Relaxed point defects in Zn2Ni3O8 (C2/m)

Each is one defect in a periodic cell, named by the atoms that it adds and removes. Nearby atoms may have rearranged, and its site needn't be the most stable one. Unless it was free, the lattice is the bulk crystal's, which may come from another functional.

Cu in place of one Zn atom (CuNi18O48Zn11, charge +1, atomic moments summing to 1.9 μB), loosely relaxed in r2SCAN:
78
Lattice="-2.2712 0 9.334 -4.8346 8.3678 -0.0139 -4.8346 -8.3678 -0.0139" pbc="T T T"
Ni -4.845 -2.772 -0.013
Ni -4.845 2.773 -0.014
Zn -7.785 -2.794 0.499
Zn -7.785 2.796 0.499
O -6.084 -4.043 0.579
O -6.099 -1.508 0.599
O -1.242 -1.264 0.599
Zn -2.946 0.002 0.554
O -1.243 1.265 0.599
O -6.098 1.51 0.6
O -6.084 4.045 0.579
O -9.106 0.001 1.719
O -4.305 -2.765 1.76
O -4.306 2.766 1.76
O -4.258 -5.565 1.937
O -4.258 5.566 1.937
O -4.285 0.001 1.963
Ni -5.379 -6.965 2.308
Ni -5.407 -4.187 2.312
Ni -5.424 -1.38 2.345
Ni -5.424 1.382 2.346
Ni -5.408 4.188 2.312
Ni -5.379 6.967 2.307
O -6.526 -5.583 2.698
O -6.526 5.586 2.698
O -6.584 0.001 2.768
O -6.529 -2.792 2.886
O -1.657 0.001 2.889
O -6.529 2.793 2.886
O -4.731 -4.046 4.047
O -9.502 -1.251 4.031
O -9.502 1.253 4.031
O -4.732 4.049 4.047
Zn -3.017 -2.794 4.122
O -4.714 -1.528 4.062
O -4.713 1.531 4.062
Zn -3.017 2.796 4.122
Cu -7.907 0.001 4.238
Ni -5.963 -2.782 4.649
Ni -10.781 0.001 4.634
Ni -5.963 2.784 4.649
O -7.222 -4.029 5.25
Zn -8.921 -2.815 5.178
O -7.209 -1.506 5.238
O -2.351 -1.263 5.249
Zn -4.046 0.001 5.2
O -2.351 1.265 5.249
O -7.207 1.507 5.238
Zn -8.921 2.816 5.178
O -7.222 4.03 5.25
O -5.419 -2.782 6.424
O -10.246 0.001 6.41
O -5.419 2.784 6.424
O -5.399 -5.567 6.609
O -5.379 0.001 6.613
O -5.399 5.569 6.61
Ni -6.533 -6.96 6.978
Ni -6.542 -4.182 6.986
Ni -6.525 -1.374 6.984
Ni -6.525 1.377 6.984
Ni -6.543 4.184 6.986
Ni -6.533 6.962 6.978
O -7.679 -5.575 7.35
O -7.679 5.578 7.35
O -7.672 0.001 7.359
O -7.653 -2.772 7.542
O -2.815 0.001 7.544
O -7.654 2.774 7.542
O -5.875 -4.037 8.72
O -5.868 -1.515 8.722
O -10.703 -1.265 8.698
O -10.704 1.267 8.698
O -5.867 1.518 8.722
O -5.875 4.04 8.72
Zn -4.161 -2.787 8.789
Zn -9.012 0.002 8.756
Zn -4.161 2.789 8.789
Ni -2.275 0.001 9.321

Cu in place of one Zn atom (CuNi18O48Zn11, charge +3), loosely relaxed in r2SCAN:
78
Lattice="-2.2712 0 9.334 -4.8346 8.3678 -0.0139 -4.8346 -8.3678 -0.0139" pbc="T T T"
Ni -4.843 2.776 -0.014
Zn -7.779 -2.793 0.493
Zn -2.941 0.001 0.543
Zn -7.778 2.796 0.493
O -6.084 -4.04 0.579
O -6.102 -1.521 0.596
O -1.246 -1.26 0.605
O -1.247 1.262 0.605
O -6.101 1.522 0.596
O -6.085 4.042 0.579
O -9.098 0.001 1.713
O -4.297 -2.775 1.753
O -4.297 2.777 1.754
O -4.254 -5.564 1.931
O -4.284 0.001 1.946
O -4.254 5.566 1.932
Ni -5.366 -6.97 2.308
Ni -5.405 -4.189 2.31
Ni -5.421 -1.372 2.337
Ni -5.421 1.375 2.338
Ni -5.405 4.191 2.309
Ni -5.366 6.972 2.308
O -6.51 -5.59 2.712
O -6.511 5.592 2.711
O -6.555 0.002 2.792
O -6.525 -2.788 2.879
O -1.646 0.001 2.891
O -6.526 2.791 2.879
O -4.737 -4.039 4.045
O -9.477 -1.239 4.04
O -9.477 1.241 4.04
O -4.738 4.043 4.044
Zn -3.021 -2.79 4.117
O -4.709 -1.529 4.053
O -4.708 1.533 4.052
Zn -3.022 2.793 4.117
Cu -7.988 0.001 4.324
Ni -5.967 -2.771 4.639
Ni -10.788 0.001 4.641
Ni -5.966 2.773 4.639
O -7.228 -4.021 5.246
Zn -8.918 -2.828 5.18
O -7.228 -1.497 5.244
Zn -4.057 0.002 5.192
O -2.351 1.261 5.25
O -7.226 1.497 5.244
Zn -8.918 2.829 5.18
O -7.229 4.021 5.245
O -2.35 -1.26 5.25
O -5.426 -2.775 6.417
O -10.251 0.001 6.414
O -5.426 2.777 6.417
O -5.404 -5.568 6.602
O -5.386 0 6.611
O -5.404 5.568 6.603
Ni -6.537 -6.958 6.977
Ni -6.544 -4.179 6.981
Ni -6.534 -1.37 6.985
Ni -6.532 1.372 6.985
Ni -6.544 4.181 6.98
Ni -6.536 6.959 6.977
O -7.68 -5.572 7.352
O -7.676 0.002 7.378
O -7.68 5.575 7.353
O -7.656 -2.773 7.541
O -2.819 0 7.544
O -7.655 2.775 7.541
O -5.863 -4.032 8.713
O -5.86 -1.524 8.717
O -10.704 -1.261 8.696
O -10.704 1.264 8.696
O -5.859 1.528 8.718
O -5.865 4.035 8.713
Zn -4.162 -2.789 8.794
Zn -9.019 0.001 8.777
Zn -4.162 2.792 8.794
Ni -7.114 -2.773 9.319
Ni -2.274 0.001 9.319

Cu in place of one Zn atom (CuNi18O48Zn11, charge +2, atomic moments summing to 0.9 μB), loosely relaxed in r2SCAN:
78
Lattice="-2.2712 0 9.334 -4.8346 8.3678 -0.0139 -4.8346 -8.3678 -0.0139" pbc="T T T"
Zn -7.765 -2.794 0.497
Zn -2.925 0.002 0.547
Zn -7.765 2.799 0.497
O -6.068 -4.042 0.579
O -6.084 -1.514 0.595
O -1.227 -1.263 0.605
O -1.228 1.266 0.605
O -6.084 1.518 0.596
O -6.069 4.045 0.578
O -9.083 0.001 1.718
O -4.287 -2.771 1.755
O -4.287 2.774 1.756
O -4.241 -5.563 1.936
O -4.24 5.566 1.937
O -4.264 0.002 1.952
Ni -5.354 -6.968 2.306
Ni -5.394 -4.186 2.311
Ni -5.408 -1.372 2.333
Ni -5.408 1.377 2.334
Ni -5.394 4.19 2.311
Ni -5.355 6.97 2.306
O -6.503 -5.588 2.704
O -6.504 5.592 2.704
O -6.539 0.002 2.796
O -6.514 -2.786 2.877
O -1.635 0.002 2.89
O -6.514 2.79 2.878
O -4.724 -4.039 4.047
O -9.474 -1.241 4.044
O -9.473 1.243 4.045
O -4.726 4.044 4.047
Zn -3.006 -2.79 4.117
O -4.697 -1.528 4.053
O -4.696 1.533 4.053
Zn -3.007 2.794 4.116
Cu -7.99 0.001 4.343
Ni -5.954 -2.771 4.64
Ni -10.782 0.002 4.642
Ni -5.953 2.774 4.64
O -7.217 -4.02 5.244
Zn -8.908 -2.829 5.183
O -7.216 -1.496 5.244
Zn -4.049 0.002 5.193
O -7.215 1.498 5.244
Zn -8.908 2.831 5.183
O -7.218 4.022 5.244
O -2.342 -1.26 5.252
O -2.342 1.263 5.252
O -5.414 -2.775 6.417
O -10.241 0.002 6.415
O -5.414 2.778 6.417
O -5.39 -5.567 6.606
O -5.372 0.001 6.614
O -5.39 5.57 6.606
Ni -6.525 -6.957 6.981
Ni -6.531 -4.179 6.982
Ni -6.521 -1.372 6.986
Ni -6.52 1.375 6.987
Ni -6.532 4.183 6.982
Ni -6.524 6.961 6.981
O -7.67 -5.572 7.347
O -7.67 5.576 7.347
O -7.664 0.002 7.369
O -7.643 -2.773 7.54
O -2.806 0.002 7.548
O -7.643 2.777 7.541
O -5.856 -4.035 8.713
O -5.849 -1.518 8.717
O -10.689 -1.262 8.699
O -10.69 1.267 8.699
O -5.849 1.523 8.718
O -5.857 4.04 8.713
Zn -4.147 -2.786 8.79
Zn -8.997 0.002 8.772
Zn -4.147 2.791 8.79
Ni -7.1 -2.773 9.318
Ni -11.928 0.002 9.294
Ni -7.1 2.777 9.319

Cu in place of one Zn atom (CuNi42O112Zn27, charge -1), loosely relaxed in r2SCAN:
182
Lattice="-1.1356 -11.157 4.667 2.5634 8.3678 9.3479 -10.8049 5.5785 4.6391" pbc="T T T"
Ni -0.569 -4.174 2.335
Ni -0.569 -1.404 2.332
Ni -0.571 1.407 2.33
O -1.709 -2.789 2.711
O -1.687 0.001 2.894
Zn -3.028 -2.786 4.124
O -4.728 -1.525 4.054
O 0.117 -1.25 4.061
O 0.117 1.25 4.057
O -4.73 1.527 4.056
Zn -3.031 2.792 4.127
O -4.731 4.054 4.058
Ni -1.133 -5.577 4.669
Ni -5.967 -2.79 4.655
Ni -1.135 0.001 4.666
Ni -5.974 2.792 4.659
Zn -4.077 -5.58 5.2
Zn -4.076 0.001 5.194
Zn -8.912 2.791 5.186
Zn 0.77 2.766 5.205
O -2.38 -9.896 5.258
O -2.376 -6.841 5.265
O -2.377 -4.314 5.266
O -7.209 -1.528 5.253
O -2.377 -1.265 5.266
O -2.377 1.267 5.265
O -7.212 1.526 5.251
O -7.216 4.058 5.259
O -2.375 4.316 5.266
O -5.42 -8.367 6.429
O -0.583 -5.579 6.441
O -5.42 -2.792 6.429
O -10.255 0.002 6.416
O -0.586 -0.001 6.44
O -5.414 2.776 6.422
O -10.257 5.58 6.407
O -0.584 5.579 6.441
O -0.563 -8.366 6.625
O -5.395 -5.579 6.616
O -0.56 -2.787 6.622
O -5.393 -0.007 6.61
O -10.233 2.788 6.6
O -0.559 2.786 6.621
O -5.4 5.579 6.621
Ni -6.539 -6.964 6.989
Ni -1.703 -6.983 7.001
Ni -6.537 -4.194 6.991
Ni -1.699 -4.175 7
Ni -6.538 -1.387 6.99
Ni -1.702 -1.403 7
Ni -6.533 1.384 6.99
Ni -1.702 1.403 6.999
Ni -6.536 4.196 6.997
Ni -1.699 4.174 7
Ni -6.537 6.963 6.998
O -2.846 -8.365 7.378
O -7.679 -5.579 7.363
O -2.842 -2.792 7.378
O -7.678 -0.002 7.364
O -2.84 2.791 7.375
O -7.67 5.579 7.429
O -7.655 -2.792 7.549
O -7.65 2.782 7.547
O -2.818 -5.578 7.562
O -2.819 0 7.561
O -2.818 5.577 7.561
O -1.029 -6.848 8.738
O -10.698 -4.314 8.707
O -1.024 -4.319 8.736
O -5.865 -4.055 8.727
O -5.863 -1.529 8.724
O -10.695 -1.26 8.711
O -1.026 -1.263 8.737
O -10.699 1.27 8.712
O -1.028 1.262 8.737
O -5.85 1.514 8.718
O -5.847 4.046 8.722
O -1.027 4.314 8.737
O -1.03 6.841 8.736
O -5.85 7.112 8.723
Zn -8.998 -5.575 8.783
Zn -4.164 -2.791 8.793
Zn -8.994 0.01 8.785
Zn 0.676 0.003 8.804
Zn -4.162 2.789 8.789
Cu -9.042 5.575 8.797
Zn 0.674 5.579 8.806
Zn -4.167 8.373 8.79
Ni -2.268 -5.58 9.334
Ni -7.108 -2.791 9.327
Ni -2.27 -0.001 9.333
Ni -7.096 2.795 9.321
Ni -2.272 5.577 9.334
Ni -7.1 8.364 9.32
Zn -10.034 2.808 9.845
Zn -5.218 -5.581 9.873
O -3.512 -4.317 9.931
O -8.351 -4.056 9.926
Zn -10.044 -2.791 9.851
Zn -0.373 -2.792 9.875
O -8.347 -1.524 9.917
O -3.51 -1.264 9.931
Zn -5.214 -0.003 9.863
O -3.509 1.263 9.933
O -8.351 1.545 9.919
O 1.324 1.526 9.949
Zn -0.374 2.787 9.876
O -8.316 4.094 9.896
O 1.322 4.053 9.947
O -3.511 4.315 9.934
Zn -5.23 5.579 9.863
O -3.512 6.841 9.932
O -8.318 7.064 9.899
O 1.321 7.104 9.94
Zn -0.375 8.364 9.879
O -8.352 9.615 9.92
O -6.55 -2.776 11.091
O -1.719 -0.001 11.107
O -6.556 2.796 11.095
O -1.72 5.578 11.107
O -6.558 8.364 11.095
O -1.696 -2.79 11.292
O -6.531 0.008 11.277
O -1.693 2.788 11.294
O -6.518 5.581 11.305
O -1.697 8.368 11.293
O -6.531 11.154 11.277
Ni -2.838 -4.175 11.667
Ni -7.671 -1.382 11.656
Ni -2.838 -1.405 11.668
Ni -7.673 1.393 11.651
Ni -2.835 1.404 11.669
Ni -7.67 4.2 11.655
Ni -2.835 4.173 11.668
Ni -7.67 6.96 11.658
Ni -2.838 6.982 11.666
Ni -7.673 9.767 11.652
Ni -2.839 9.753 11.669
O -3.979 -2.789 12.042
O -8.814 0.005 12.026
O -3.977 2.788 12.043
O -8.819 5.58 12.03
O -3.979 8.367 12.042
O -8.815 11.155 12.026
O 0.856 0.001 12.055
O -8.787 -2.781 12.214
O 0.878 -2.791 12.232
O -3.953 0.001 12.229
O -8.791 2.796 12.21
O 0.879 2.79 12.246
O -3.952 5.577 12.23
O -8.79 8.366 12.212
O -3.957 11.158 12.228
O -6.99 -1.512 13.385
O -2.165 -1.265 13.404
Zn -10.126 -0.008 13.446
O -2.161 1.262 13.406
O -6.999 1.529 13.388
O -6.996 4.05 13.407
O -2.161 4.314 13.405
O -6.994 7.108 13.409
O -6.999 9.632 13.39
O -6.998 12.682 13.387
Zn -0.46 -0.001 13.473
Zn -5.302 2.793 13.459
Zn -5.299 8.367 13.461
Ni 1.425 -2.79 14.01
Ni -3.405 0.001 14.003
Ni -8.241 2.791 13.984
Ni -8.239 8.368 13.987
Zn -6.348 0.001 14.526
Zn -6.349 5.576 14.537
O -4.645 -1.263 14.599
O -4.646 1.265 14.599
O -9.481 1.522 14.582
O -9.483 4.054 14.585
O -4.644 4.315 14.602
O -7.693 2.787 15.759
O -7.667 5.58 15.953
Ni -8.808 1.383 16.319
Ni -8.808 4.192 16.32
Ni -8.807 6.966 16.323

Cu in place of one Zn atom (CuNi42O112Zn27, atomic moments summing to 1 μB), loosely relaxed in r2SCAN:
182
Lattice="-1.1356 -11.157 4.667 2.5634 8.3678 9.3479 -10.8049 5.5785 4.6391" pbc="T T T"
Ni -0.562 -4.173 2.333
Ni -0.543 -1.4 2.327
Ni -0.543 1.401 2.327
O -1.69 -2.78 2.717
O -1.659 0.001 2.897
Zn -3.024 -2.785 4.121
O -4.723 -1.525 4.06
O 0.151 -1.251 4.069
O 0.153 1.253 4.069
O -4.726 1.53 4.061
Zn -3.027 2.793 4.124
O -4.729 4.056 4.061
Ni -1.133 -5.578 4.667
Ni -5.964 -2.789 4.659
Ni -1.119 0.002 4.672
Ni -5.97 2.795 4.662
Zn -4.077 -5.578 5.2
Zn -4.074 0.002 5.198
Zn -8.905 2.79 5.179
Zn 0.762 2.807 5.212
O -2.371 -9.894 5.268
O -2.373 -6.841 5.267
O -2.374 -4.313 5.264
O -7.207 -1.527 5.256
O -2.362 -1.259 5.262
O -2.362 1.262 5.261
O -7.209 1.528 5.255
O -7.216 4.061 5.262
O -2.374 4.316 5.267
O -5.416 -8.366 6.432
O -0.584 -5.577 6.44
O -5.418 -2.789 6.432
O -10.253 0 6.413
O -0.578 0 6.446
O -5.419 2.786 6.429
O -10.238 5.579 6.398
O -0.583 5.578 6.441
O -0.55 -8.363 6.625
O -5.393 -5.578 6.619
O -0.558 -2.788 6.626
O -5.392 0 6.618
O -10.22 2.785 6.598
O -0.557 2.789 6.626
O -5.404 5.578 6.625
Ni -6.536 -6.963 6.991
Ni -1.697 -6.983 7
Ni -6.536 -4.193 6.993
Ni -1.7 -4.174 7
Ni -6.536 -1.385 6.993
Ni -1.698 -1.403 7.004
Ni -6.536 1.387 6.991
Ni -1.697 1.403 7.003
Ni -6.543 4.2 7.002
Ni -1.699 4.175 7.002
Ni -6.542 6.958 7.002
O -2.826 -8.375 7.386
O -7.678 -5.578 7.361
O -2.841 -2.788 7.374
O -7.677 0 7.364
O -2.84 2.788 7.372
O -7.674 5.579 7.445
O -2.815 -5.579 7.561
O -7.653 -2.79 7.552
O -2.816 0 7.561
O -7.652 2.787 7.554
O -2.815 5.578 7.563
O -1.026 -6.84 8.736
O -10.698 -4.317 8.704
O -1.026 -4.316 8.736
O -5.864 -4.055 8.728
O -5.864 -1.529 8.728
O -10.696 -1.262 8.708
O -1.027 -1.263 8.739
O -10.696 1.263 8.708
O -1.028 1.263 8.738
O -5.862 1.523 8.727
O -5.852 4.049 8.728
O -1.025 4.314 8.737
O -1.024 6.842 8.739
O -5.852 7.108 8.727
Zn -8.995 -5.576 8.78
Zn -4.162 -2.79 8.795
Zn -8.992 0.003 8.784
Zn 0.674 0.003 8.807
Zn -4.158 2.79 8.791
Zn 0.676 5.578 8.807
Zn -4.159 8.371 8.794
Cu -9.094 5.578 8.928
Ni -2.269 -5.577 9.335
Ni -7.107 -2.794 9.328
Ni -2.269 0 9.336
Ni -7.095 2.796 9.321
Ni -2.266 5.578 9.337
Ni -7.096 8.36 9.319
Zn -10.041 -2.792 9.844
Zn -5.218 -5.58 9.875
O -3.51 -4.317 9.935
O -8.351 -4.059 9.93
Zn -0.375 -2.791 9.878
O -8.346 -1.527 9.921
O -3.508 -1.264 9.935
Zn -5.213 -0.004 9.869
O -3.51 1.263 9.934
O -8.348 1.541 9.92
O 1.327 1.527 9.947
Zn -10.044 2.774 9.851
Zn -0.374 2.788 9.878
O -8.341 4.074 9.912
O 1.327 4.053 9.947
O -3.505 4.316 9.935
Zn -5.213 5.578 9.861
O -3.505 6.843 9.936
O -8.341 7.083 9.913
O 1.328 7.103 9.948
Zn -0.375 8.365 9.885
O -8.347 9.617 9.919
O -6.555 -2.786 11.096
O -1.719 0 11.109
O -6.551 2.795 11.095
O -1.715 5.578 11.11
O -6.551 8.362 11.094
O -1.693 -2.789 11.296
O -6.531 0.001 11.285
O -1.692 2.789 11.297
O -6.52 5.578 11.293
O -1.691 8.37 11.303
O -6.528 11.154 11.279
Ni -2.835 -4.174 11.67
Ni -7.673 -1.387 11.656
Ni -2.834 -1.404 11.672
Ni -7.669 1.389 11.654
Ni -2.834 1.404 11.67
Ni -7.666 4.197 11.656
Ni -2.833 4.174 11.67
Ni -7.664 6.96 11.657
Ni -2.832 6.983 11.671
Ni -7.667 9.768 11.653
Ni -2.834 9.755 11.673
O -3.976 -2.789 12.043
O -8.812 0.004 12.026
O -3.975 2.79 12.043
O -8.807 5.579 12.035
O -3.974 8.368 12.044
O -8.812 11.153 12.025
O 0.857 -0.001 12.054
O -8.789 -2.787 12.22
O 0.882 -2.792 12.238
O -3.95 0 12.232
O -8.787 2.794 12.21
O 0.883 2.791 12.242
O -3.948 5.579 12.232
O -8.785 8.364 12.212
O -3.953 11.159 12.233
O -6.999 -1.524 13.392
O -2.159 -1.264 13.408
Zn -10.126 -0.002 13.444
O -2.16 1.263 13.406
O -6.996 1.527 13.389
O -6.997 4.051 13.393
O -2.16 4.316 13.406
O -6.995 7.105 13.394
O -6.995 9.63 13.389
O -6.998 12.683 13.384
Zn -0.458 0 13.474
Zn -5.294 2.79 13.463
Zn -5.291 8.368 13.463
Ni -3.401 0.001 14.006
Ni -8.24 2.789 13.985
Ni -8.236 8.368 13.987
Zn -6.343 -0.001 14.53
Zn -6.343 5.575 14.536
O -4.642 -1.263 14.602
O -4.643 1.263 14.602
O -9.479 1.524 14.582
O -9.481 4.052 14.583
O -4.643 4.315 14.603
O -7.691 2.787 15.757
O -7.666 5.578 15.949
Ni -8.806 1.382 16.317
Ni -8.807 4.192 16.317
Ni -8.806 6.964 16.321
Ni -9.374 2.788 18.651

Co in place of one Ni atom (CoNi17O48Zn12, charge -1), relaxed in r2SCAN:
78
Lattice="-2.2712 0 9.334 -4.8346 8.3678 -0.0139 -4.8346 -8.3678 -0.0139" pbc="T T T"
Ni -4.832 -2.779 -0.014
Co -9.666 -0.002 -0.027
Ni -4.832 2.775 -0.013
Zn -7.783 -2.785 0.5
Zn -2.91 -0.001 0.54
Zn -7.783 2.782 0.501
O -6.077 -4.041 0.584
O -6.074 -1.516 0.588
O -1.25 -1.276 0.604
O -1.252 1.271 0.605
O -6.073 1.512 0.588
O -6.077 4.037 0.584
O -4.282 -2.783 1.759
O -9.129 -0.001 1.759
O -4.282 2.779 1.759
O -4.262 -5.572 1.936
O -4.255 -0.002 1.94
O -4.26 5.568 1.937
Ni -5.407 -6.965 2.314
Ni -5.4 -4.188 2.318
Ni -5.399 -1.382 2.321
Ni -5.398 1.378 2.321
Ni -5.4 4.185 2.318
Ni -5.405 6.961 2.313
O -6.544 -5.565 2.698
O -6.542 -0.002 2.703
O -6.544 5.562 2.698
O -6.517 -2.785 2.882
O -1.687 -0.002 2.891
O -6.517 2.782 2.881
O -9.562 -1.269 4.044
O -9.563 1.265 4.044
O -4.723 -4.05 4.054
Zn -3.02 -2.79 4.129
O -4.722 -1.524 4.058
Zn -7.884 -0.002 4.101
O -4.722 1.521 4.058
Zn -3.02 2.786 4.129
O -4.724 4.046 4.053
Ni -10.802 -0.002 4.64
Ni -5.968 -2.786 4.654
Ni -5.968 2.782 4.653
Zn -8.915 -2.791 5.177
O -7.213 -1.524 5.249
Zn -4.051 -0.002 5.205
O -7.213 1.52 5.249
Zn -8.915 2.786 5.177
O -7.212 -4.05 5.253
O -2.373 -1.27 5.264
O -2.373 1.265 5.264
O -7.213 4.045 5.253
O -5.419 -2.785 6.425
O -10.249 -0.001 6.417
O -5.42 2.782 6.425
O -5.392 -5.566 6.608
O -5.393 -0.002 6.604
O -5.393 5.561 6.607
Ni -6.53 -6.965 6.995
Ni -6.535 -4.189 6.989
Ni -6.537 -1.382 6.986
Ni -6.537 1.378 6.986
Ni -6.536 4.185 6.989
Ni -6.53 6.962 6.994
O -7.675 -5.572 7.371
O -7.68 -0.001 7.367
O -7.675 5.569 7.37
O -7.653 -2.782 7.547
O -2.807 -0.002 7.549
O -7.653 2.779 7.548
O -5.859 -4.041 8.722
O -5.861 -1.516 8.719
O -10.684 -1.275 8.702
O -10.684 1.272 8.703
O -5.862 1.513 8.719
O -5.86 4.038 8.722
Zn -4.154 -2.785 8.806
Zn -9.026 -0.002 8.766
Zn -4.153 2.781 8.806

Co in place of one Ni atom (CoNi17O48Zn12, charge +1, atomic moments summing to 1.9 μB), relaxed in r2SCAN:
78
Lattice="-2.2712 0 9.334 -4.8346 8.3678 -0.0139 -4.8346 -8.3678 -0.0139" pbc="T T T"
Ni -4.832 -2.792 -0.013
Co -9.667 -0.002 -0.028
Ni -4.833 2.788 -0.014
Zn -7.773 -2.794 0.51
Zn -2.947 -0.001 0.519
Zn -7.772 2.789 0.511
O -6.076 -4.054 0.587
O -6.082 -1.534 0.588
O -1.216 -1.268 0.597
O -1.222 1.26 0.598
O -6.083 1.529 0.586
O -6.076 4.05 0.587
O -4.284 -2.789 1.759
O -9.112 -0.001 1.765
O -4.284 2.785 1.758
O -4.257 -5.579 1.944
O -4.261 -0.002 1.938
O -4.255 5.574 1.945
Ni -5.395 -6.966 2.325
Ni -5.399 -4.194 2.321
Ni -5.4 -1.387 2.32
Ni -5.4 1.383 2.32
Ni -5.398 4.19 2.32
Ni -5.393 6.963 2.325
O -6.54 -5.577 2.695
O -6.539 -0.002 2.703
O -6.539 5.574 2.694
O -6.514 -2.789 2.882
O -1.68 -0.002 2.891
O -6.514 2.786 2.88
O -9.557 -1.264 4.047
O -9.558 1.261 4.046
O -4.722 -4.05 4.054
Zn -3.023 -2.794 4.127
O -4.72 -1.53 4.053
Zn -7.869 -0.002 4.114
O -4.72 1.527 4.052
Zn -3.023 2.79 4.127
O -4.722 4.046 4.054
Ni -10.802 -0.002 4.639
Ni -5.968 -2.789 4.654
Ni -5.968 2.786 4.653
Zn -8.912 -2.794 5.179
Zn -4.066 -0.002 5.193
Zn -8.912 2.789 5.18
O -7.213 -4.05 5.253
O -7.215 -1.531 5.255
O -2.377 -1.265 5.261
O -2.379 1.26 5.26
O -7.215 1.526 5.254
O -7.214 4.046 5.253
O -5.422 -2.79 6.427
O -10.257 -0.002 6.416
O -5.422 2.786 6.425
O -5.397 -5.578 6.612
O -5.398 -0.002 6.604
O -5.396 5.574 6.612
Ni -6.542 -6.967 6.982
Ni -6.537 -4.193 6.987
Ni -6.535 -1.387 6.988
Ni -6.536 1.384 6.987
Ni -6.537 4.19 6.986
Ni -6.541 6.963 6.982
O -7.68 -5.578 7.362
O -7.675 -0.001 7.369
O -7.679 5.575 7.362
O -7.652 -2.788 7.549
O -2.825 -0.002 7.541
O -7.652 2.786 7.548
O -5.859 -4.053 8.72
O -5.852 -1.533 8.721
O -10.714 -1.265 8.709
O -10.718 1.263 8.71
O -5.853 1.531 8.719
O -5.86 4.049 8.719
Zn -4.163 -2.793 8.796
Zn -8.988 -0.003 8.787
Zn -4.162 2.789 8.797

Co in place of one Ni atom (CoNi17O48Zn12, atomic moments summing to 1 μB), loosely relaxed in r2SCAN:
78
Lattice="-2.2712 0 9.334 -4.8346 8.3678 -0.0139 -4.8346 -8.3678 -0.0139" pbc="T T T"
Ni -4.836 -2.788 -0.011
Ni -4.831 2.79 -0.012
Ni -4.836 8.361 -0.014
Zn -7.778 -2.787 0.514
Zn -2.953 -0.01 0.524
Zn -7.744 2.79 0.504
O -6.081 -4.05 0.586
O -6.077 -1.524 0.591
O -1.246 -1.263 0.601
O -1.252 1.248 0.609
O -6.071 1.523 0.587
O -6.072 4.056 0.585
O -9.103 -0.013 1.731
O -4.283 -2.784 1.761
O -4.288 2.79 1.762
O -4.292 -5.588 1.893
O -4.257 5.576 1.948
O -4.258 0.003 1.951
Co -5.382 -6.936 2.29
Ni -5.405 -4.186 2.327
Ni -5.398 -1.382 2.326
Ni -5.401 1.387 2.325
Ni -5.402 4.198 2.323
Ni -5.394 6.969 2.32
O -6.553 -5.556 2.694
O -6.539 0.002 2.703
O -6.541 5.582 2.698
O -6.511 -2.786 2.886
O -1.658 0.015 2.891
O -6.524 2.791 2.882
O -9.554 -1.255 4.043
O -9.557 1.27 4.034
O -4.717 -4.056 4.058
Zn -3.021 -2.785 4.129
O -4.722 -1.526 4.061
Zn -7.865 0.002 4.114
O -4.726 1.531 4.058
Zn -3.026 2.799 4.122
O -4.73 4.056 4.057
Ni -5.964 -8.357 4.653
Ni -5.965 -2.792 4.659
Ni -5.971 2.792 4.656
Zn -8.913 -2.785 5.178
Zn -4.071 0.005 5.197
Zn -8.916 2.784 5.194
O -7.213 -4.051 5.261
O -7.207 -1.527 5.253
O -2.373 -1.256 5.262
O -2.375 1.272 5.268
O -7.213 1.527 5.256
O -7.214 4.053 5.255
O -5.423 -2.791 6.433
O -10.256 0.007 6.415
O -5.423 2.79 6.429
O -5.399 -5.576 6.623
O -5.397 0 6.612
O -5.397 5.58 6.61
Ni -6.54 -6.962 6.992
Ni -6.54 -4.192 6.996
Ni -6.539 -1.385 6.988
Ni -6.537 1.385 6.989
Ni -6.538 4.195 6.987
Ni -6.536 6.968 6.982
O -7.68 -5.579 7.377
O -7.68 0 7.363
O -7.679 5.582 7.358
O -7.656 -2.787 7.549
O -7.653 2.79 7.548
O -2.821 0 7.555
O -5.863 -4.052 8.731
O -5.864 -1.528 8.722
O -10.698 -1.264 8.703
O -10.699 1.265 8.714
O -5.86 1.526 8.724
O -5.864 4.055 8.721
Zn -4.161 -2.786 8.793
Zn -9.002 -0.003 8.781
Zn -4.174 2.789 8.799
